Relaxed structures: P63/mmc GaS(0001) on Fm-3m HfO2(111)

1 cell of GaS(0001) on 1 of HfO2(111), with [2-1-10] along [10-1]; the film is strained by −0.4% and −0.4% in the plane and +0.6% along its normal. The learned potential PET-MAD placed the film on the substrate, for up to three pairs of terminations. DFT then relaxed up to 6 Å on each side of the interface, with the rest of the substrate held and the rest of the film rigid, and the same atoms of each slab alone.

The interface (6 Ga, 7 Hf, 14 O and 6 S atoms), relaxed in r2SCAN+rVV10:
33
Lattice="3.5624 0 0 -1.7812 3.0851 0 0 0 56" pbc="T T F"
O 0.002 2.056 7.211
Hf 1.778 3.079 8.009
O 1.782 1.027 8.742
O 1.781 3.083 10.143
Hf 1.775 1.026 10.885
O 0 2.055 11.613
O 1.781 1.028 13.08
Hf 0 2.057 13.808
O 0 0 14.535
O 0 2.057 15.989
Hf 0 0 16.716
O 1.781 1.028 17.443
O 0 0 18.898
Hf 1.781 1.028 19.625
O 0 2.057 20.352
O 1.781 1.028 21.823
Hf 0 2.057 22.551
O 0 0 23.291
O 0 2.057 24.695
Hf 0 0 25.426
O 1.781 1.028 26.199
S -1.779 3.083 28.639
Ga 0.002 2.055 29.704
Ga 0.001 2.054 32.14
S -1.78 3.083 33.22
S 0.001 2.054 36.396
Ga 1.782 3.082 37.478
Ga 1.782 3.082 39.916
S 0.001 2.053 40.998
S -1.779 3.082 44.175
Ga 0.004 2.053 45.256
Ga 0.002 2.056 47.701
S 0.002 0 48.787

The strained slab of P63/mmc GaS(0001) alone (6 Ga and 6 S atoms), relaxed in r2SCAN+rVV10:
12
Lattice="3.5624 0 0 -1.7812 3.0851 0 0 0 33.6" pbc="T T F"
S -1.779 3.081 6.709
Ga 0.002 2.053 7.795
Ga 0.004 2.05 10.24
S 1.784 3.079 11.324
S 0.002 2.051 14.5
Ga 1.783 3.079 15.582
Ga 1.784 3.078 18.02
S 0.002 2.05 19.102
S 1.784 3.079 22.279
Ga 0.005 2.05 23.36
Ga 0.003 2.053 25.805
S -1.778 3.082 26.891
